Relaxed structures from a DFT study of P on N's site in InAl7N8 (Cm)

They can include metastable forms and reference structures, such as a clean host or a free molecule. Learned potentials proposed many of the starting structures, and made any amorphous part.

A periodic cell (Al28In4N31P, charge +1, net moment 1 μB), relaxed in DD-RSH-CAM:
64
Lattice="-5.0701 6.3149 5.4776 5.0701 6.3149 -5.4776 -5.1002 6.3149 -5.4806" pbc="T T T"
Al -0.013 11.015 -8.159
N -0.728 9.443 -7.429
Al -2.617 9.421 -7.27
Al -2.511 12.619 -7.318
N -0.597 12.619 -7.302
Al -2.617 15.817 -7.27
Al -0.725 6.304 -5.461
P 1.885 6.304 -5.453
In 0.025 9.428 -5.483
Al -5.11 9.491 -5.461
N -3.183 9.453 -5.464
N 2.125 9.533 -5.466
In -5.067 12.619 -5.495
N -2.965 12.619 -5.492
Al -5.11 15.747 -5.461
N -3.183 15.785 -5.465
Al -0.04 12.619 -5.448
Al -2.535 11.018 -4.594
Al -2.535 14.22 -4.595
Al -2.633 7.943 -4.471
N -5.756 10.943 -4.482
N -0.665 11.134 -4.495
N -5.756 14.295 -4.482
N -0.756 7.819 -4.433
N -5.667 8.023 -4.446
Al 2.649 8.143 -4.362
N -5.666 17.214 -4.446
N -3.185 10.993 -2.808
Al -0.014 11.03 -2.758
N -3.185 14.245 -2.808
N -3.191 4.705 -2.675
Al -0.021 4.74 -2.721
N 1.904 4.689 -2.653
Al -5.084 7.908 -2.682
N -3.191 7.903 -2.675
Al -0.021 7.868 -2.721
N 1.904 7.919 -2.653
Al -5.109 11.024 -2.746
Al -5.109 14.213 -2.746
Al -2.533 12.619 -2.154
N -0.702 6.304 -1.963
N -5.798 9.48 -1.951
N -0.662 12.619 -2
Al -7.671 12.619 -1.911
N -5.757 12.619 -1.871
Al -2.492 3.136 -1.823
N -0.584 3.14 -1.82
Al -2.593 6.304 -1.816
Al -2.492 9.472 -1.823
N -0.584 9.468 -1.82
N -3.161 6.304 0.019
N -2.946 9.391 0.011
In -5.045 9.495 -0.006
N -7.977 12.619 0.002
In -0.026 12.619 -0.008
Al -2.527 4.774 0.935
Al -2.527 7.834 0.935
N -5.734 7.789 0.982
Al -7.703 10.98 1.006
N -5.826 11.104 1.045
Al -2.42 10.78 1.116
N -3.183 4.734 2.739
Al -5.084 7.892 2.719
N -3.183 7.874 2.739

A periodic cell (Al28In4N31P), relaxed in DD-RSH-CAM:
64
Lattice="-5.0701 6.3149 5.4776 5.0701 6.3149 -5.4776 -5.1002 6.3149 -5.4806" pbc="T T T"
Al -0.01 11.018 -8.157
N -0.721 9.448 -7.42
Al -2.612 9.433 -7.271
Al -2.513 12.628 -7.323
N -0.599 12.628 -7.301
Al -2.612 15.823 -7.271
N -3.013 6.313 -5.468
P 1.863 6.313 -5.456
In 0.024 9.417 -5.47
Al -5.103 9.5 -5.453
N -3.181 9.464 -5.464
N 2.126 9.544 -5.462
In -5.06 12.628 -5.492
N -2.957 12.628 -5.491
Al -5.103 15.756 -5.453
N -3.181 15.792 -5.464
Al -0.44 6.313 -5.436
Al -0.037 12.628 -5.447
Al -2.529 11.024 -4.586
Al -2.529 14.232 -4.586
Al -2.645 7.913 -4.489
N -5.75 10.956 -4.477
N -0.657 11.139 -4.5
N -5.75 14.3 -4.477
N -0.792 7.826 -4.423
N -5.662 8.05 -4.433
Al 2.651 8.12 -4.384
N -5.662 17.206 -4.433
N -3.18 11.006 -2.803
Al 0 11.043 -2.76
N -3.18 14.25 -2.804
N -3.193 4.716 -2.668
Al -0.029 4.747 -2.727
N 1.903 4.698 -2.655
Al -5.08 7.923 -2.68
N -3.193 7.91 -2.668
Al -0.029 7.879 -2.727
N 1.903 7.928 -2.655
Al -5.11 11.047 -2.734
Al -5.11 14.209 -2.734
Al -2.506 12.628 -2.106
N -0.7 6.313 -1.956
N -0.635 12.628 -2.03
N -5.791 9.493 -1.942
Al -7.668 12.628 -1.856
N -5.774 12.628 -1.863
Al -2.494 3.145 -1.822
N -0.583 3.147 -1.816
Al -2.594 6.313 -1.814
Al -2.494 9.482 -1.822
N -0.583 9.48 -1.816
N -3.156 6.313 0.026
N -2.944 9.397 0.015
In -5.046 9.524 0.008
In -0.093 12.628 -0.01
Al -2.522 4.78 0.948
Al -2.522 7.846 0.947
N -5.727 7.802 0.978
Al -7.715 11.028 0.988
Al -2.419 10.822 1.094
N -5.862 11.115 1.055
N -3.174 4.741 2.746
Al -5.07 7.898 2.718
N -3.174 7.885 2.746

A periodic cell (Al28In4N31P, charge -2), relaxed in DD-RSH-CAM:
64
Lattice="-5.0701 6.3149 5.4776 5.0701 6.3149 -5.4776 -5.1002 6.3149 -5.4806" pbc="T T T"
Al -0.008 11.03 -8.173
N -0.72 9.454 -7.423
Al -2.602 9.425 -7.269
Al -2.489 12.629 -7.296
N -0.579 12.629 -7.282
Al -2.602 15.833 -7.267
P 1.777 6.314 -5.46
In 0.066 9.413 -5.492
N -3.152 9.455 -5.451
N 2.156 9.533 -5.47
In -5.043 12.628 -5.47
N -2.941 12.629 -5.469
N -3.152 15.802 -5.45
N -2.505 6.311 -5.37
Al -0.585 6.312 -5.39
Al -5.087 9.429 -5.444
Al -0.019 12.628 -5.435
Al -5.086 15.827 -5.445
Al -2.494 11.025 -4.565
Al -2.493 14.232 -4.564
Al -2.556 7.926 -4.458
N -5.734 10.931 -4.508
N -0.62 11.116 -4.534
N -5.733 14.327 -4.509
N -0.704 7.903 -4.354
N -5.693 8.017 -4.412
Al 2.647 8.087 -4.384
N -5.686 17.247 -4.42
Al -5.141 11.04 -2.751
N -3.233 10.96 -2.816
Al -5.14 14.217 -2.752
N -3.232 14.296 -2.815
N -3.18 4.719 -2.656
Al 0.011 4.725 -2.685
Al -5.079 7.914 -2.692
N -3.181 7.907 -2.657
Al 0.011 7.901 -2.686
Al -0.013 11.085 -2.743
N 1.929 4.709 -2.624
N 1.927 7.919 -2.622
N -0.889 12.624 -2.28
Al -2.65 12.627 -2.139
N -0.678 6.313 -1.941
N -5.79 9.49 -1.94
N -5.772 12.629 -1.927
Al -2.483 3.138 -1.82
N -0.574 3.132 -1.797
Al -2.573 6.313 -1.81
Al -2.483 9.489 -1.821
N -0.573 9.495 -1.799
Al -7.734 12.63 -1.781
N -3.131 6.314 0.028
N -2.911 9.41 0.007
In -5.002 9.526 -0.01
Al -2.502 4.766 0.945
N -5.689 7.823 0.948
Al -2.5 7.862 0.944
Al -7.624 11.014 1.022
Al -2.42 10.858 1.091
N -5.772 11.038 1.125
N -3.163 4.728 2.722
Al -5.08 7.852 2.741
N -3.16 7.901 2.719
In -5.07 6.321 5.285

A periodic cell (Al28In4N31P, charge +2, net moment 2 μB), relaxed in DD-RSH-CAM:
64
Lattice="-5.0701 6.3149 5.4776 5.0701 6.3149 -5.4776 -5.1002 6.3149 -5.4806" pbc="T T T"
Al 0.005 11.032 -8.145
N -0.73 9.459 -7.435
Al -2.617 9.426 -7.255
Al -2.503 12.628 -7.289
N -0.592 12.628 -7.292
Al -2.616 15.831 -7.255
N -2.89 6.313 -5.476
Al -0.784 6.313 -5.47
In 0.008 9.44 -5.484
Al -5.105 9.497 -5.464
N -3.182 9.459 -5.456
N 2.118 9.47 -5.462
In -5.076 12.628 -5.485
N -2.972 12.628 -5.475
Al -5.105 15.76 -5.464
N -3.182 15.797 -5.456
Al -0.041 12.628 -5.441
Al -2.536 11.025 -4.595
Al -2.536 14.232 -4.594
Al -2.628 7.956 -4.459
N -5.765 10.94 -4.484
N -0.665 11.143 -4.491
N -5.765 14.316 -4.484
N -0.743 7.821 -4.434
N -5.653 8.015 -4.442
N -5.653 17.241 -4.441
Al 2.702 8.179 -4.283
N -3.185 11.003 -2.803
Al -0.009 11.034 -2.759
N -3.185 14.253 -2.804
N -3.178 4.71 -2.662
Al -0.021 4.754 -2.716
Al -5.065 7.909 -2.668
N -3.177 7.916 -2.662
Al -0.02 7.873 -2.716
Al -5.113 11.03 -2.749
Al -5.113 14.226 -2.749
N 1.908 4.709 -2.64
N 1.908 7.917 -2.64
Al -2.511 12.628 -2.201
N -0.695 6.314 -1.957
N -5.8 9.482 -1.958
N -0.656 12.628 -1.999
Al -7.671 12.628 -1.928
N -5.758 12.628 -1.877
Al -2.481 3.134 -1.827
N -0.577 3.15 -1.819
Al -2.579 6.313 -1.812
Al -2.481 9.493 -1.827
N -0.577 9.477 -1.819
N -3.159 6.313 0.019
In -5.062 9.502 -0.006
N -2.952 9.471 0.016
P -3.245 12.628 -0.022
Al -2.529 4.773 0.936
Al -2.529 7.854 0.936
N -5.734 7.798 0.987
Al -7.698 10.985 1.018
N -5.812 11.12 1.044
Al -2.368 10.762 1.195
N -3.18 4.735 2.735
Al -5.079 7.906 2.719
N -3.18 7.892 2.735
In -5.069 6.313 5.459

A periodic cell (Al28In4N31P, charge +5, atomic moments summing to 0.4 μB), relaxed in r2SCAN:
64
Lattice="-5.0701 6.3149 5.4776 5.0701 6.3149 -5.4776 -5.1002 6.3149 -5.4806" pbc="T T T"
Al -0.023 10.979 -8.199
N -0.73 9.405 -7.505
Al -2.607 9.456 -7.442
Al -2.5 12.573 -7.354
Al 2.576 9.349 -7.282
N -0.6 12.561 -7.303
Al -2.755 15.837 -7.166
N -3.057 9.522 -5.57
N -2.84 6.34 -5.458
In -0.213 9.475 -5.544
N -3.018 12.612 -5.534
Al -0.07 12.613 -5.459
N -3.244 15.741 -5.4
N 2.132 9.195 -5.263
P 1.7 7.612 -4.562
Al -2.533 11.07 -4.582
N 0.006 7.621 -4.54
Al -3.188 7.953 -4.536
N -5.187 8.057 -4.464
N -5.893 10.771 -4.499
N -0.655 11.139 -4.47
N -5.793 14.241 -4.487
Al -2.584 14.157 -4.527
N -5.743 17.222 -4.471
Al -0.028 4.722 -2.804
N 1.886 4.761 -2.821
N 1.978 7.927 -2.833
N -3.225 10.956 -2.812
Al -5.117 14.15 -2.753
N -3.067 7.858 -2.675
Al -5.111 11.027 -2.738
Al -0.039 11.026 -2.734
N -3.208 14.137 -2.687
N -3.199 4.627 -2.625
Al -4.928 7.766 -2.562
Al -0.083 7.85 -2.649
N -5.905 9.379 -2.092
N -0.686 6.258 -1.979
N -0.712 12.608 -2.014
N -0.593 3.13 -1.872
Al -2.593 12.515 -1.943
Al -7.686 12.646 -1.928
N -5.766 12.57 -1.888
Al -2.556 6.234 -1.827
N -0.569 9.445 -1.826
Al -2.483 9.46 -1.846
Al 0.156 3.238 -0.192
In -5.107 9.448 -0.05
N -3.004 9.428 -0.051
In -0.124 12.575 -0.054
In -0.024 6.247 -0.002
N -3.198 6.299 -0.021
Al -5.89 12.559 -0.024
Al -0.067 9.405 0.05
Al -2.703 4.829 0.941
Al -2.565 7.864 0.91
Al -2.513 10.955 0.896
N -5.785 7.764 0.952
Al -7.718 10.949 1.043
N -5.85 11.059 0.988
Al -1.514 2.751 1.61
Al -5.114 7.863 2.679
N -3.22 7.872 2.7
N -3.205 4.715 2.756

A periodic cell (Al28In4N31P, charge +3, atomic moments summing to 0.6 μB), relaxed in r2SCAN:
64
Lattice="-5.0701 6.3149 5.4776 5.0701 6.3149 -5.4776 -5.1002 6.3149 -5.4806" pbc="T T T"
Al -0.028 11.018 -8.141
N -0.742 9.44 -7.402
Al -2.624 9.446 -7.286
Al -2.481 12.631 -7.268
N -0.587 12.606 -7.275
N -2.885 6.362 -5.455
In 0.09 9.413 -5.49
N -3.191 9.514 -5.492
N -2.975 12.622 -5.462
N 2.219 9.535 -5.436
Al -0.032 12.599 -5.433
N -3.226 15.791 -5.432
P 1.636 6.62 -5.252
N 0.192 7.399 -4.668
Al -2.537 11.034 -4.567
Al -2.557 14.217 -4.565
Al -3.276 7.967 -4.5
N -5.756 10.972 -4.483
N -0.659 11.077 -4.5
N -5.783 14.314 -4.482
N -5.398 8.038 -4.445
N -5.719 17.223 -4.446
Al 2.879 8.244 -4.257
Al -0.046 4.752 -2.757
N -3.195 11.001 -2.768
Al -0.026 11.017 -2.762
N 1.884 4.749 -2.679
Al 0.163 7.829 -2.724
N -3.174 7.91 -2.663
Al -5.115 11.037 -2.746
Al -5.145 14.211 -2.744
N -3.22 14.254 -2.748
N -3.216 4.715 -2.645
Al -5.072 7.901 -2.561
N 2.046 7.945 -2.59
Al -2.62 12.623 -2.086
N -0.689 6.337 -2.017
N -5.802 9.496 -1.952
N -0.745 12.611 -2.001
Al -7.7 12.659 -1.964
N -0.559 9.417 -1.883
N -5.802 12.611 -1.906
Al -2.49 3.155 -1.811
N -0.591 3.16 -1.846
Al -2.575 6.316 -1.82
Al -2.472 9.47 -1.849
Al -7.678 9.548 -1.739
Al -0.024 3.281 -0.054
Al -5.98 12.521 -0.053
In -0.087 12.557 -0.059
N -3.16 6.331 0.015
In 0.021 6.337 -0.031
Al -0.036 9.42 0.002
In -5.06 9.477 0.006
N -2.951 9.468 -0.015
Al -2.547 7.876 0.927
Al -2.52 4.816 0.953
N -5.755 7.762 0.987
N -5.893 11.061 1.035
Al -2.461 10.825 1.114
Al -7.747 10.955 1.053
Al -5.117 7.9 2.718
N -3.22 7.914 2.727
N -3.206 4.755 2.754
